Relaxed structures: Cmcm YBO3(100) on I-42d AgInS2(101)

2 cells of YBO3(100) on 3 of AgInS2(101), with [011] along [1-3-1]; the film is strained by +0.0% and −2.8% in the plane and +1.0% along its normal. The learned potential PET-MAD placed the film on the substrate, for up to three pairs of terminations. DFT then relaxed up to 6 Å on each side of the interface, with the rest of the substrate held and the rest of the film rigid, and the same atoms of each slab alone.

The interface (30 Ag, 48 B, 30 In, 144 O, 60 S and 48 Y atoms), relaxed in r2SCAN+rVV10:
360
Lattice="8.8153 6.3365 0 -8.8153 6.3365 0 0 0 61.44" pbc="T T F"
S -6.958 7.356 6.915
S -1.082 7.356 6.915
S 4.795 7.356 6.915
Ag -2.833 5.902 7.53
Ag 3.044 5.902 7.53
Ag 0.106 12.238 7.53
Ag 0.291 2.361 8.268
Ag -2.648 8.698 8.268
Ag 3.229 8.698 8.268
S -4.55 4.72 8.647
S 1.327 4.72 8.647
S -1.611 11.057 8.647
In -5.962 6.768 9.054
In -0.085 6.768 9.054
In 5.792 6.768 9.054
S -1.586 2.314 9.857
S -4.524 8.65 9.857
S 1.353 8.65 9.857
In -2.938 4.29 10.502
In 2.939 4.29 10.502
In 0.001 10.626 10.502
S -7.326 6.169 11.066
S -1.449 6.169 11.066
S 4.428 6.169 11.066
Ag 0 1.772 11.783
Ag -2.938 8.108 11.783
Ag 2.938 8.108 11.783
S -4.348 3.697 12.434
S 1.529 3.696 12.434
S -1.409 10.033 12.434
Ag -5.877 5.621 13.085
Ag 0 5.621 13.085
Ag 5.877 5.621 13.085
S -1.469 1.238 13.789
S -4.408 7.574 13.789
S 1.469 7.574 13.789
In -2.938 3.134 14.387
In 2.938 3.134 14.387
In 0 9.471 14.387
S -1.529 5.059 15.037
S 4.348 5.059 15.037
S 1.409 11.396 15.037
In 0 0.647 15.688
In -2.938 6.984 15.688
In 2.938 6.984 15.688
S 1.469 2.544 16.286
S -1.469 8.881 16.286
S 4.408 8.881 16.286
Ag -5.877 4.497 16.99
Ag 0 4.497 16.99
Ag 5.877 4.497 16.99
S -4.348 6.422 17.641
S 1.529 6.422 17.641
S 7.406 6.422 17.641
Ag -5.877 8.347 18.292
Ag 0 8.347 18.292
Ag 5.877 8.347 18.292
S -1.469 3.963 18.996
S 4.408 3.963 18.996
S 1.469 10.299 18.996
In -2.938 5.86 19.593
In 2.938 5.86 19.593
In 0 12.196 19.593
S 1.409 1.448 20.244
S -1.529 7.785 20.244
S 4.348 7.785 20.244
In 0 3.373 20.895
In -2.938 9.709 20.895
In 2.938 9.709 20.895
S -4.408 5.27 21.493
S 1.469 5.27 21.493
S -1.469 11.606 21.493
Ag -5.877 7.222 22.197
Ag 0 7.222 22.197
Ag 5.877 7.222 22.197
S -1.409 2.811 22.848
S -4.348 9.147 22.848
S 1.529 9.147 22.848
Ag -2.938 4.735 23.498
Ag 2.938 4.735 23.498
Ag 0 11.072 23.498
S -7.346 6.688 24.203
S -1.469 6.688 24.203
S 4.408 6.688 24.203
In 0 2.248 24.8
In -2.938 8.585 24.8
In 2.938 8.585 24.8
S -4.468 4.173 25.451
S 1.409 4.173 25.451
S -1.529 10.51 25.451
In -5.877 6.098 26.102
In 0 6.098 26.102
In 5.877 6.098 26.102
S -1.536 1.719 26.682
S 1.451 7.996 26.75
S -4.386 7.942 26.755
Ag 2.79 3.457 27.48
Ag -3.232 3.476 27.603
Ag -0.273 9.787 27.594
S -7.358 5.435 27.927
S 4.405 5.423 27.877
S -1.526 5.459 27.987
Ag -0.019 1.045 28.612
Ag 2.955 7.342 28.734
Ag -3.324 7.119 28.97
S 1.485 2.899 29.57
S -1.745 9.05 29.562
In 6.046 4.977 29.687
S 4.202 9.366 29.699
In -0.071 4.792 29.812
In -6.092 4.98 29.993
S 7.132 6.999 30.488
S 1.318 6.655 30.792
S -4.775 6.815 31.126
S 0.505 11.037 31.059
S 4.094 5.101 31.177
In 0.012 8.654 31.385
In 3.123 2.836 31.515
In -3.074 2.426 31.608
S -1.485 4.349 31.816
O 1.899 3.345 33.296
O -4.394 3.375 33.308
O -0.131 7.817 33.349
O -0.024 1.265 33.448
Y 0.835 5.511 33.449
O 6.212 7.657 33.407
O 1.874 9.688 33.439
O 4.315 3.287 33.489
Y -3.448 5.631 33.462
O -2.598 7.708 33.476
Y 5.264 5.486 33.574
Y 0.915 11.855 33.582
B 3.141 10.03 33.938
B -1.288 0.966 33.976
B 3.082 3.695 34.074
O -5.653 5.213 34.105
O 7.458 5.798 34.112
B -1.349 7.435 34.05
O 3.043 5.184 34.162
O -1.233 5.957 34.22
Y 0.842 2.323 35.271
O -2.564 4.399 35.348
O 1.777 6.692 35.339
O 4.347 6.7 35.347
Y 0.955 8.729 35.309
Y 5.324 8.721 35.336
O -1.343 1.591 35.373
O 3.014 3.095 35.425
O -0.018 4.36 35.353
B -1.286 5.078 35.4
B -5.679 6.002 35.38
B 3.06 6.021 35.387
O -6.951 6.694 35.379
O -4.415 6.687 35.399
O -1.271 8.038 35.429
Y -3.527 8.681 35.351
O 3.181 9.434 35.368
O -2.606 10.686 35.402
O -0.033 10.709 35.375
B -1.326 11.365 35.393
O -5.704 5.179 36.613
O 3.08 5.215 36.629
O -1.292 5.879 36.645
O 7.502 5.855 36.622
B 3.132 10.028 36.744
B -1.315 1.012 36.754
B 3.062 3.708 36.792
B -1.29 7.391 36.783
Y -3.499 5.537 37.334
Y 0.887 5.536 37.343
Y 5.29 5.53 37.342
Y 0.91 11.867 37.336
O -0.061 1.37 37.357
O -4.446 3.353 37.389
O 1.838 3.38 37.436
O 4.321 3.362 37.393
O -2.547 7.716 37.401
O -0.056 7.717 37.422
O 6.261 7.704 37.386
O 1.877 9.668 37.353
O -0.054 4.536 39.095
O -2.538 4.567 39.093
O 6.278 4.567 39.093
O -6.967 6.532 39.094
O -4.485 6.499 39.093
O 1.849 6.532 39.094
O 4.33 6.499 39.093
O -0.055 10.872 39.095
Y 0.896 2.364 39.153
Y -3.511 8.703 39.151
Y 0.896 8.7 39.153
Y 5.305 8.703 39.151
B -1.301 4.194 39.719
B -5.721 6.875 39.719
B 3.094 6.875 39.719
B -1.301 10.531 39.719
O -1.311 2.711 39.854
O -5.709 8.358 39.854
O 3.107 8.358 39.854
O -1.311 9.047 39.854
O -0.054 1.183 41.095
B -1.32 1.883 41.095
B 3.114 2.849 41.096
O -4.422 3.525 41.097
O 1.848 3.545 41.096
O 4.394 3.525 41.097
O -1.301 4.805 41.096
Y -3.511 5.534 41.096
Y 0.897 5.532 41.095
Y 5.305 5.534 41.096
O -5.72 6.264 41.096
O 3.095 6.264 41.096
O -2.599 7.543 41.095
O -0.054 7.519 41.095
O 6.216 7.543 41.095
B -1.32 8.219 41.095
B 3.114 9.185 41.096
O 1.848 9.882 41.096
O -1.301 11.142 41.096
Y 0.897 11.868 41.095
O -1.312 2.709 42.338
O -5.709 8.359 42.339
O 3.106 8.359 42.339
O -1.311 9.045 42.338
B -1.301 4.193 42.474
B -5.721 6.875 42.474
B 3.094 6.875 42.474
B -1.301 10.529 42.474
Y 0.896 2.364 43.038
Y -3.511 8.703 43.042
Y 0.896 8.7 43.038
Y 5.305 8.703 43.042
O -0.054 4.533 43.097
O -2.536 4.568 43.099
O 6.279 4.568 43.099
O -6.967 6.532 43.096
O -4.485 6.499 43.099
O 1.848 6.532 43.096
O 4.33 6.499 43.099
O -0.054 10.87 43.097
O -0.055 1.368 44.804
O -4.485 3.331 44.802
O 4.33 3.331 44.802
O 1.849 3.364 44.803
O -2.538 7.735 44.802
O -0.054 7.704 44.804
O 6.278 7.735 44.802
O 1.849 9.701 44.803
Y -3.511 5.535 44.86
Y 0.896 5.532 44.862
Y 5.305 5.535 44.86
Y 0.896 11.869 44.862
B -1.301 1.026 45.428
B 3.094 3.707 45.428
B -1.301 7.362 45.428
B 3.094 10.044 45.428
O -5.709 5.19 45.563
O 3.107 5.19 45.563
O -1.311 5.879 45.563
O 7.504 5.879 45.563
O -1.301 1.637 46.805
Y 0.897 2.363 46.804
O 3.095 3.096 46.805
O -2.599 4.375 46.804
O -0.054 4.351 46.804
B -1.32 5.051 46.804
B -5.702 6.017 46.805
B 3.114 6.017 46.805
O -6.967 6.713 46.805
O -4.422 6.693 46.806
O 1.848 6.713 46.805
O 4.394 6.693 46.806
O -1.301 7.973 46.805
Y -3.511 8.703 46.805
Y 0.897 8.7 46.804
Y 5.305 8.703 46.805
O 3.095 9.432 46.805
O -2.599 10.711 46.804
O -0.054 10.687 46.804
B -1.32 11.387 46.804
O -5.709 5.191 48.047
O 3.106 5.191 48.047
O -1.312 5.877 48.047
O 7.504 5.877 48.047
B -1.301 1.025 48.182
B 3.094 3.707 48.183
B -1.301 7.361 48.182
B 3.094 10.043 48.183
Y 0.896 5.532 48.747
Y 0.896 11.869 48.747
O -0.054 1.365 48.806
O -4.485 3.331 48.808
O 4.331 3.331 48.808
O 1.848 3.364 48.805
Y -3.51 5.535 48.751
Y 5.305 5.535 48.751
O -2.536 7.736 48.808
O -0.054 7.702 48.806
O 6.279 7.736 48.808
O 1.848 9.7 48.805
Y 0.896 2.365 50.531
O -2.547 4.551 50.523
O -0.068 4.554 50.525
O 6.268 4.551 50.523
O -6.953 6.511 50.524
O -4.474 6.514 50.524
O 1.862 6.511 50.524
O 4.341 6.514 50.524
Y -3.511 8.702 50.533
Y 0.896 8.702 50.531
Y 5.305 8.702 50.533
O -0.068 10.891 50.525
B -1.308 4.212 51.151
B -5.715 6.854 51.151
B 3.101 6.854 51.151
B -1.308 10.549 51.151
O -1.304 2.705 51.28
O -5.716 8.362 51.279
O 3.099 8.362 51.279
O -1.304 9.041 51.28
O -0.021 1.188 52.477
B -1.307 1.856 52.472
B 3.099 2.873 52.473
O -4.429 3.541 52.477
O 1.814 3.54 52.476
O 4.386 3.541 52.477
O -2.593 7.526 52.475
O -0.021 7.525 52.477
O 6.222 7.526 52.475
B -1.307 8.192 52.472
B 3.099 9.21 52.473
O 1.814 9.876 52.476
O -1.309 4.78 52.553
O -5.714 6.287 52.553
O 3.102 6.287 52.553
O -1.309 11.116 52.553
Y -3.511 5.535 52.691
Y 0.896 5.532 52.687
Y 5.304 5.535 52.691
Y 0.896 11.869 52.687
O -1.309 2.581 53.783
O -5.716 8.485 53.783
O 3.099 8.485 53.783
O -1.309 8.917 53.783
B -1.307 4.141 53.953
B -5.716 6.927 53.953
B 3.099 6.927 53.953
B -1.307 10.477 53.953
Y 0.895 2.364 54.209
Y -3.511 8.703 54.21
Y 0.895 8.7 54.209
Y 5.304 8.703 54.21
O -2.583 4.402 54.519
O -0.03 4.4 54.516
O -6.991 6.663 54.518
O -4.438 6.667 54.518
O 1.825 6.663 54.518
O 4.377 6.667 54.518
O -2.583 10.739 54.519
O -0.03 10.736 54.516

The strained slab of Cmcm YBO3(100) alone (48 B, 144 O and 48 Y atoms), relaxed in r2SCAN+rVV10:
240
Lattice="8.8153 6.3365 0 -8.8153 6.3365 0 0 0 34.56" pbc="T T F"
O -0.041 1.232 6.717
O -4.448 3.499 6.717
O 1.811 3.499 6.718
O 4.367 3.498 6.717
O -2.597 7.568 6.718
O -0.041 7.569 6.718
O 6.218 7.567 6.717
O 1.811 9.835 6.718
Y -3.522 5.533 7.023
Y 0.885 5.534 7.023
Y 5.293 5.532 7.023
Y 0.885 11.87 7.023
B -1.319 0.971 7.283
B 3.089 3.759 7.283
B -1.319 7.308 7.283
B 3.089 10.095 7.283
O -5.726 5.312 7.462
O 3.089 5.312 7.462
O -1.318 5.754 7.462
O 7.497 5.754 7.462
Y 0.885 2.365 8.555
Y -3.523 8.701 8.555
Y 0.885 8.702 8.556
Y 5.293 8.701 8.553
O -1.319 1.615 8.682
O 3.089 3.115 8.683
O -1.319 7.952 8.683
O 3.09 9.451 8.683
O -2.604 4.357 8.759
O -0.033 4.358 8.76
B -1.318 5.027 8.761
B -5.727 6.039 8.761
B 3.089 6.039 8.761
O -7.012 6.709 8.759
O -4.441 6.709 8.76
O 1.803 6.709 8.759
O 4.374 6.709 8.759
O -2.604 10.694 8.759
O -0.033 10.694 8.76
B -1.318 11.364 8.761
O -5.728 5.192 9.956
O 3.087 5.191 9.956
O -1.317 5.875 9.956
O 7.498 5.875 9.956
B -1.319 1.049 10.082
B 3.089 3.68 10.083
B -1.319 7.386 10.082
B 3.089 10.017 10.083
O -0.078 1.387 10.706
O -4.483 3.345 10.707
O 1.848 3.342 10.707
O 4.332 3.344 10.706
Y -3.523 5.533 10.695
Y 0.885 5.533 10.696
Y 5.293 5.534 10.695
O -2.562 7.722 10.706
O -0.078 7.724 10.707
O 6.254 7.723 10.706
O 1.848 9.678 10.706
Y 0.885 11.87 10.696
O -0.066 4.535 12.426
O -2.549 4.567 12.423
O 6.266 4.567 12.423
O -6.978 6.532 12.424
O -4.496 6.499 12.423
O 1.837 6.532 12.424
O 4.319 6.499 12.423
O -0.066 10.872 12.426
Y 0.885 2.364 12.483
Y -3.522 8.702 12.482
Y 0.885 8.7 12.483
Y 5.293 8.702 12.482
B -1.313 4.194 13.049
B -5.732 6.875 13.049
B 3.083 6.875 13.049
B -1.313 10.53 13.049
O -1.322 2.71 13.184
O -5.72 8.358 13.184
O 3.095 8.358 13.184
O -1.323 9.047 13.184
O -0.066 1.182 14.425
B -1.331 1.882 14.425
B 3.102 2.848 14.426
O -4.433 3.525 14.427
O 1.837 3.545 14.426
O 4.382 3.525 14.427
O -1.312 4.805 14.426
Y -3.522 5.534 14.426
Y 0.885 5.531 14.425
Y 5.293 5.534 14.426
O -5.731 6.264 14.426
O 3.084 6.264 14.426
O -2.611 7.542 14.425
O -0.066 7.519 14.425
O 6.205 7.542 14.425
B -1.331 8.219 14.425
B 3.102 9.185 14.426
O 1.837 9.881 14.426
O -1.312 11.141 14.426
Y 0.885 11.868 14.425
O -1.323 2.708 15.668
O -5.72 8.359 15.669
O 3.095 8.359 15.669
O -1.323 9.045 15.668
B -1.312 4.192 15.804
B -5.732 6.875 15.804
B 3.083 6.875 15.804
B -1.312 10.529 15.804
Y 0.885 2.363 16.368
O -0.066 4.533 16.427
O -2.547 4.567 16.429
O 6.268 4.567 16.429
O -6.978 6.531 16.427
O -4.496 6.499 16.429
O 1.837 6.531 16.427
O 4.319 6.499 16.429
Y -3.522 8.702 16.372
Y 0.885 8.7 16.368
Y 5.293 8.702 16.372
O -0.066 10.869 16.427
O -0.066 1.367 18.134
O -4.496 3.33 18.132
O 4.319 3.33 18.132
O 1.837 3.364 18.133
O -2.549 7.735 18.132
O -0.066 7.704 18.134
O 6.266 7.735 18.132
O 1.837 9.7 18.133
Y -3.522 5.534 18.191
Y 0.885 5.532 18.192
Y 5.293 5.534 18.191
Y 0.885 11.868 18.192
B -1.313 1.026 18.758
B 3.083 3.707 18.758
B -1.313 7.362 18.758
B 3.083 10.043 18.758
O -5.72 5.19 18.893
O 3.095 5.19 18.893
O -1.323 5.878 18.893
O 7.493 5.878 18.893
O -1.312 1.637 20.135
Y 0.885 2.363 20.134
O 3.084 3.095 20.135
O -2.61 4.374 20.134
O -0.065 4.35 20.134
B -1.331 5.05 20.134
B -5.713 6.017 20.135
B 3.102 6.017 20.135
O -6.978 6.713 20.135
O -4.433 6.693 20.136
O 1.837 6.713 20.135
O 4.382 6.693 20.136
O -1.312 7.973 20.135
Y -3.522 8.702 20.135
Y 0.885 8.699 20.134
Y 5.293 8.702 20.135
O 3.084 9.432 20.135
O -2.61 10.711 20.134
O -0.065 10.687 20.134
B -1.331 11.387 20.134
O -5.72 5.19 21.378
O 3.095 5.19 21.378
O -1.323 5.876 21.377
O 7.492 5.876 21.377
B -1.312 1.024 21.513
B 3.083 3.706 21.513
B -1.313 7.361 21.513
B 3.083 10.043 21.513
O -0.066 1.365 22.136
O -4.496 3.331 22.138
O 4.319 3.331 22.138
O 1.837 3.363 22.135
Y -3.522 5.534 22.081
Y 0.885 5.532 22.077
Y 5.293 5.534 22.081
O -2.547 7.736 22.138
O -0.066 7.701 22.136
O 6.268 7.736 22.138
O 1.837 9.699 22.135
Y 0.885 11.868 22.077
Y 0.885 2.365 23.861
O -2.558 4.551 23.853
O -0.079 4.554 23.855
O 6.257 4.551 23.853
O -6.964 6.511 23.854
O -4.485 6.514 23.854
O 1.851 6.511 23.854
O 4.33 6.514 23.854
Y -3.522 8.702 23.863
Y 0.885 8.701 23.861
Y 5.293 8.702 23.863
O -0.08 10.89 23.855
B -1.319 4.212 24.481
B -5.726 6.853 24.481
B 3.089 6.853 24.481
B -1.319 10.548 24.481
O -1.316 2.704 24.61
O -5.727 8.361 24.609
O 3.088 8.361 24.609
O -1.316 9.041 24.61
O -0.032 1.188 25.807
B -1.318 1.855 25.802
B 3.088 2.873 25.803
O -4.441 3.541 25.807
O 1.803 3.54 25.806
O 4.375 3.541 25.807
O -2.604 7.526 25.805
O -0.032 7.524 25.807
O 6.211 7.526 25.805
B -1.318 8.192 25.802
B 3.088 9.209 25.803
O 1.803 9.876 25.806
O -1.32 4.779 25.883
O -5.725 6.286 25.883
O 3.09 6.286 25.883
O -1.32 11.116 25.883
Y -3.523 5.534 26.021
Y 0.885 5.532 26.017
Y 5.293 5.534 26.021
Y 0.885 11.868 26.017
O -1.321 2.58 27.113
O -5.728 8.485 27.113
O 3.088 8.485 27.113
O -1.32 8.917 27.113
B -1.319 4.14 27.283
B -5.727 6.927 27.283
B 3.088 6.926 27.283
B -1.318 10.477 27.283
Y 0.884 2.363 27.54
Y -3.522 8.702 27.54
Y 0.884 8.7 27.54
Y 5.293 8.702 27.54
O -2.595 4.402 27.849
O -0.041 4.399 27.847
O -7.002 6.663 27.849
O -4.449 6.666 27.848
O 1.813 6.663 27.849
O 4.366 6.666 27.848
O -2.594 10.738 27.849
O -0.041 10.736 27.847

The interface (30 Ag, 48 B, 30 In, 144 O, 60 S and 48 Y atoms), relaxed in r2SCAN+rVV10:
360
Lattice="8.8153 6.3365 0 -8.8153 6.3365 0 0 0 61.44" pbc="T T F"
S -4.534 4.84 6.839
S 1.343 4.84 6.839
S -1.595 11.176 6.839
S -1.465 2.443 7.744
S -4.404 8.779 7.744
S 1.473 8.779 7.744
In -5.5 6.646 8.041
In 0.377 6.646 8.041
In 6.254 6.646 8.041
In -2.928 4.234 8.557
In 2.949 4.234 8.557
In 0.01 10.57 8.557
S -7.504 6.24 9.351
S -1.627 6.24 9.351
S 4.25 6.24 9.351
Ag -0.201 1.953 9.861
Ag -3.14 8.29 9.861
Ag 2.737 8.29 9.861
S -4.314 3.68 10.572
S 1.563 3.679 10.572
S -1.376 10.016 10.572
Ag -5.857 5.591 11.191
Ag 0.02 5.591 11.191
Ag 5.897 5.591 11.191
S -1.469 1.238 11.944
S -4.408 7.574 11.944
S 1.469 7.574 11.944
In -2.938 3.134 12.541
In 2.938 3.134 12.541
In 0 9.471 12.541
S -1.529 5.059 13.192
S 4.348 5.059 13.192
S 1.409 11.396 13.192
In 0 0.647 13.843
In -2.938 6.984 13.843
In 2.938 6.984 13.843
S 1.469 2.544 14.44
S -1.469 8.881 14.44
S 4.408 8.881 14.44
Ag -5.877 4.497 15.145
Ag 0 4.497 15.145
Ag 5.877 4.497 15.145
S -4.348 6.422 15.795
S 1.529 6.422 15.795
S 7.406 6.422 15.795
Ag -5.877 8.347 16.446
Ag 0 8.347 16.446
Ag 5.877 8.347 16.446
S -1.469 3.963 17.15
S 4.408 3.963 17.15
S 1.469 10.299 17.15
In -2.938 5.86 17.748
In 2.938 5.86 17.748
In 0 12.196 17.748
S 1.409 1.448 18.399
S -1.529 7.785 18.399
S 4.348 7.785 18.399
In 0 3.373 19.05
In -2.938 9.709 19.05
In 2.938 9.709 19.05
S -4.408 5.27 19.647
S 1.469 5.27 19.647
S -1.469 11.606 19.647
Ag -5.877 7.222 20.351
Ag 0 7.222 20.351
Ag 5.877 7.222 20.351
S -1.409 2.811 21.002
S -4.348 9.147 21.002
S 1.529 9.147 21.002
Ag -2.938 4.735 21.653
Ag 2.938 4.735 21.653
Ag 0 11.072 21.653
S -7.346 6.688 22.357
S -1.469 6.688 22.357
S 4.408 6.688 22.357
In 0 2.248 22.955
In -2.938 8.585 22.955
In 2.938 8.585 22.955
S -4.468 4.173 23.605
S 1.409 4.173 23.605
S -1.529 10.51 23.605
In -5.877 6.098 24.256
In 0 6.098 24.256
In 5.877 6.098 24.256
S -1.469 1.659 24.854
S -4.408 7.995 24.854
S 1.469 7.995 24.854
Ag -2.938 3.611 25.558
Ag 2.938 3.611 25.558
Ag 0 9.948 25.558
S -7.286 5.536 26.209
S -1.409 5.536 26.209
S 4.468 5.536 26.209
Ag -0.151 1.012 26.955
Ag -3.174 7.258 26.978
Ag 2.75 7.299 26.976
S -1.585 9.267 27.407
S 1.451 2.968 27.452
S 4.353 9.256 27.457
In -0.117 4.739 28.149
In 5.829 4.83 28.131
In -5.801 4.896 28.09
S 7.271 6.672 28.948
S 1.152 6.766 28.872
S -4.413 6.697 29.104
In -0.147 8.848 29.337
In -3.024 2.293 29.378
In 2.848 2.279 29.4
S 1.313 10.788 29.831
S -1.626 4.249 30.037
S 4.477 4.054 30.058
Ag 2.941 5.941 30.257
S 1.069 2.074 31.016
Ag -2.369 6.437 30.984
Ag -0.169 12.469 31.1
S 4.373 7.805 31.185
Ag 2.97 9.794 31.275
S -1.176 8.621 31.543
Ag 0.508 4.541 31.679
Ag -2.436 10.808 31.816
O 0.127 5.973 33.44
O 0.11 12.331 33.437
O -4.298 3.86 33.515
O 2.034 3.912 33.541
O 4.584 3.865 33.523
O -2.405 5.993 33.452
O 6.417 5.993 33.456
O 1.999 10.195 33.476
Y 0.995 8.134 33.638
Y 1.097 1.781 33.679
Y -3.281 8.139 33.699
Y 5.429 8.091 33.676
B 3.302 3.578 34.08
B -1.142 6.26 34.065
B 7.68 6.314 34.052
B 3.259 9.887 34.1
O -1.151 1.492 34.198
O -5.516 8.374 34.203
O 3.222 8.367 34.235
O -1.124 7.752 34.309
Y -3.353 4.914 35.332
Y 1.089 4.915 35.401
Y 5.48 4.925 35.412
O -1.133 5.623 35.445
O 7.683 5.68 35.433
Y 1.063 11.263 35.35
B -1.141 2.255 35.487
O -2.418 2.929 35.496
O 0.143 2.923 35.482
O -5.569 4.18 35.477
O 3.302 4.18 35.488
O -6.798 6.906 35.462
O -4.234 6.933 35.471
O 1.958 6.924 35.489
O 4.531 6.914 35.467
B -5.523 7.594 35.477
B 3.24 7.592 35.492
B -1.121 8.558 35.537
O -2.394 9.256 35.5
O 0.149 9.254 35.483
O -1.134 1.411 36.702
O -1.124 7.734 36.746
O -5.54 8.416 36.704
O 3.267 8.418 36.716
B -1.136 6.218 36.845
B 7.684 6.253 36.832
B 3.286 3.579 36.853
B 3.261 9.923 36.856
Y 1.072 1.742 37.431
Y -3.337 8.067 37.442
Y 1.076 8.077 37.441
Y 5.473 8.095 37.431
O 0.11 12.234 37.449
O -4.308 3.928 37.473
O 2.039 3.922 37.474
O 4.529 3.914 37.485
O -2.381 5.885 37.459
O 0.106 5.871 37.464
O 6.438 5.896 37.451
O 2.018 10.26 37.479
O -2.364 2.707 39.177
O 0.118 2.74 39.179
Y -3.338 4.91 39.236
Y 1.07 4.908 39.237
Y 5.477 4.91 39.236
O -6.794 7.08 39.18
O -4.311 7.111 39.178
O 2.021 7.08 39.18
O 4.504 7.111 39.178
O -2.364 9.043 39.177
O 0.118 9.076 39.179
Y 1.07 11.244 39.237
B -1.128 3.083 39.803
B -5.547 6.738 39.803
B 3.268 6.738 39.803
B -1.128 9.419 39.803
O -1.14 4.566 39.939
O -5.538 5.255 39.939
O 3.278 5.255 39.939
O -1.14 10.902 39.939
Y 1.07 1.739 41.18
O -1.129 2.471 41.181
O 2.021 3.727 41.18
O -4.25 3.75 41.179
O 4.566 3.75 41.179
B -5.529 4.427 41.18
B 3.286 4.427 41.18
B -1.147 5.393 41.181
O -2.427 6.069 41.181
O 0.118 6.089 41.181
O 6.388 6.069 41.181
O -5.548 7.349 41.181
O 3.268 7.349 41.181
Y -3.338 8.078 41.18
Y 1.07 8.075 41.18
Y 5.477 8.078 41.18
O -1.129 8.808 41.181
O 2.021 10.063 41.18
B -1.147 11.729 41.181
O 0.118 12.426 41.181
O -1.14 4.566 42.423
O -5.537 5.253 42.422
O 3.278 5.253 42.422
O -1.14 10.903 42.423
B -1.128 3.083 42.558
B -5.548 6.737 42.558
B 3.268 6.737 42.558
B -1.128 9.419 42.558
Y -3.338 4.91 43.126
Y 1.071 4.908 43.122
Y 5.477 4.91 43.126
Y 1.071 11.244 43.122
O -2.364 2.707 43.183
O 0.118 2.739 43.181
O -6.795 7.077 43.182
O -4.313 7.112 43.184
O 2.021 7.077 43.182
O 4.503 7.112 43.184
O -2.364 9.043 43.183
O 0.118 9.076 43.181
Y 1.07 1.74 44.946
O -4.311 3.943 44.887
O 2.021 3.912 44.889
O 4.504 3.943 44.887
O -2.364 5.875 44.886
O 0.118 5.908 44.888
O 6.451 5.875 44.886
Y -3.338 8.078 44.945
Y 1.07 8.076 44.946
Y 5.477 8.078 44.945
O 2.021 10.248 44.889
O 0.118 12.244 44.888
B 3.268 3.57 45.512
B -1.128 6.251 45.512
B 7.688 6.251 45.512
B 3.268 9.906 45.512
O -1.14 1.397 45.648
O -1.14 7.734 45.648
O -5.538 8.423 45.648
O 3.278 8.423 45.648
B -1.147 2.225 46.89
O -2.427 2.901 46.89
O 0.118 2.921 46.89
O -5.548 4.181 46.89
O 3.268 4.181 46.89
Y -3.338 4.91 46.889
Y 1.07 4.907 46.888
Y 5.477 4.91 46.889
O -1.129 5.64 46.89
O 7.686 5.64 46.89
O -6.795 6.895 46.889
O -4.25 6.919 46.888
O 2.021 6.895 46.889
O 4.566 6.919 46.888
B -5.529 7.595 46.889
B 3.286 7.595 46.889
B -1.147 8.561 46.89
O -2.427 9.237 46.89
O 0.118 9.257 46.89
Y 1.07 11.244 46.888
O -1.14 1.398 48.132
O -1.14 7.735 48.132
O -5.537 8.421 48.131
O 3.278 8.421 48.131
B 3.268 3.568 48.267
B -1.128 6.251 48.267
B 7.687 6.251 48.267
B 3.268 9.905 48.267
Y 1.071 1.74 48.831
Y -3.338 8.078 48.835
Y 1.071 8.076 48.831
Y 5.477 8.078 48.835
O -4.313 3.944 48.893
O 2.021 3.909 48.891
O 4.503 3.943 48.893
O -2.364 5.875 48.892
O 0.118 5.907 48.89
O 6.451 5.875 48.892
O 2.021 10.245 48.891
O 0.118 12.244 48.89
O -2.375 2.722 50.609
O 0.104 2.719 50.609
Y -3.338 4.91 50.617
Y 1.07 4.909 50.615
Y 5.477 4.91 50.617
O -6.781 7.098 50.609
O -4.302 7.095 50.608
O 2.035 7.098 50.609
O 4.514 7.095 50.608
O -2.375 9.058 50.609
O 0.104 9.055 50.609
Y 1.07 11.246 50.615
B -1.134 3.061 51.235
B -5.541 6.756 51.235
B 3.274 6.756 51.235
B -1.134 9.398 51.235
O -1.133 4.569 51.364
O -5.544 5.249 51.364
O 3.271 5.248 51.364
O -1.133 10.905 51.364
O -1.135 2.494 52.638
O -4.256 3.734 52.559
O 1.987 3.732 52.561
O 4.56 3.734 52.559
B -5.542 4.4 52.557
B 3.273 4.4 52.557
B -1.133 5.417 52.557
O -2.419 6.085 52.561
O 0.152 6.084 52.561
O 6.396 6.085 52.561
O -5.54 7.324 52.637
O 3.275 7.324 52.637
O -1.135 8.831 52.638
O 1.988 10.069 52.561
B -1.133 11.754 52.557
O 0.152 12.42 52.561
Y 1.07 1.74 52.772
Y -3.337 8.079 52.776
Y 1.07 8.076 52.772
Y 5.478 8.079 52.776
O -1.132 4.693 53.867
O -5.54 5.125 53.868
O 3.276 5.125 53.868
O -1.132 11.029 53.867
B -1.133 3.135 54.037
B -5.542 6.685 54.037
B 3.274 6.685 54.037
B -1.133 9.471 54.037
Y -3.338 4.91 54.295
Y 1.071 4.908 54.294
Y 5.477 4.91 54.295
Y 1.071 11.244 54.294
O -2.411 2.874 54.602
O 0.142 2.871 54.603
O -6.819 6.944 54.601
O -4.266 6.946 54.603
O 1.996 6.944 54.601
O 4.55 6.946 54.603
O -2.411 9.21 54.602
O 0.142 9.207 54.603
